Relaxed structures from a DFT study of Rh (Fm-3m)

They can include metastable forms and reference structures, such as a clean host or a free molecule. Learned potentials proposed many of the starting structures, and made any amorphous part.

A crystal (Rh), relaxed in rev-vdW-DF2:
1
Lattice="0 1.9057 1.9057 1.9057 0 1.9057 1.9057 1.9057 0" pbc="T T T"
Rh 0 0 0

A crystal (Rh), relaxed in r2SCAN+rVV10:
1
Lattice="0 1.894 1.894 1.894 0 1.894 1.894 1.894 0" pbc="T T T"
Rh 0 0 0

A crystal (Rh), relaxed in optB88-vdW:
1
Lattice="0 1.9169 1.9169 1.9169 0 1.9169 1.9169 1.9169 0" pbc="T T T"
Rh 0 0 0

A crystal (Rh), relaxed in RPBE:
1
Lattice="0 1.9267 1.9267 1.9267 0 1.9267 1.9267 1.9267 0" pbc="T T T"
Rh 0 0 0
